Relaxed crystal structures

Mo2ReO8 (C2/m), relaxed in r2SCAN+U:
{"group": "C2/m", "cell": {"a": 9.262, "b": 5.867, "c": 6.225, "beta": 98.55}, "sites": [["Mo", "4i", 0.3768, 0, 0.2929], ["Re", "2a", 0, 0, 0], ["O", "4i", 0.1836, 0, 0.1928], ["O", "4i", 0.3817, 0, 0.5768], ["O", "8j", 0.0762, 0.2352, 0.8278]]}

GeMo2O8 (C2/m), no spin, relaxed in r2SCAN+U:
{"group": "C2/m", "cell": {"a": 9.458, "b": 5.519, "c": 6.166, "beta": 88.44}, "sites": [["Mo", "4i", 0.3154, 0, 0.2684], ["Ge", "2a", 0, 0, 0], ["O", "4i", 0.1288, 0, 0.2218], ["O", "4i", 0.3372, 0, 0.5407], ["O", "8j", 0.1051, 0.2384, 0.8528]]}

SnMo2O8 (C2/m), no spin, relaxed in r2SCAN+U:
{"group": "C2/m", "cell": {"a": 9.894, "b": 5.824, "c": 6.051, "beta": 92.06}, "sites": [["Mo", "4i", 0.3325, 0, 0.2874], ["Sn", "2a", 0, 0, 0], ["O", "4i", 0.1539, 0, 0.2303], ["O", "4i", 0.3557, 0, 0.567], ["O", "8j", 0.0967, 0.247, 0.8284]]}

Mo4TcO14 (R-3m), relaxed in r2SCAN+U:
{"group": "R-3m", "cell": {"a": 5.507, "c": 32.04}, "sites": [["Tc", "3a", 0, 0, 0], ["Mo", "6c", 0, 0, 0.3949], ["Mo", "6c", 0, 0, 0.2099], ["O", "6c", 0, 0, 0.1567], ["O", "18h", 0.1688, 0.8312, 0.0332], ["O", "18h", 0.4931, 0.5069, 0.1029]]}

Mo3TcO11 (Cm), relaxed in r2SCAN+U:
{"group": "Cm", "cell": {"a": 9.368, "b": 5.673, "c": 8.872, "beta": 106.41}, "sites": [["Mo", "2a", 0, 0, 0], ["Mo", "2a", 0.168, 0, 0.6733], ["Mo", "2a", 0.4303, 0, 0.4428], ["Tc", "2a", 0.7096, 0, 0.2156], ["O", "2a", 0.1971, 0, 0.875], ["O", "2a", 0.3414, 0, 0.627], ["O", "2a", 0.5552, 0, 0.3221], ["O", "2a", 0.8672, 0, 0.1124], ["O", "2a", 0.8947, 0, 0.8086], ["O", "4b", 0.0702, 0.256, 0.5867], ["O", "4b", 0.0962, 0.2712, 0.0688], ["O", "4b", 0.3148, 0.2418, 0.3512]]}

Mo4TcO14 (P3m1), relaxed in r2SCAN+U:
{"group": "P3m1", "cell": {"a": 5.532, "c": 11.756}, "sites": [["Tc", "1a", 0, 0, -0.0002], ["Mo", "1c", "2/3", "1/3", 0.841], ["Mo", "1b", "1/3", "2/3", 0.1645], ["Mo", "1c", "2/3", "1/3", 0.3425], ["Mo", "1a", 0, 0, 0.5104], ["O", "1c", "2/3", "1/3", 0.6976], ["O", "1a", 0, 0, 0.6543], ["O", "3d", 0.8395, 0.1605, 0.898], ["O", "3d", 0.1684, 0.8316, 0.0858], ["O", "3d", 0.5023, 0.4977, 0.2682], ["O", "3d", 0.8256, 0.1744, 0.457]]}
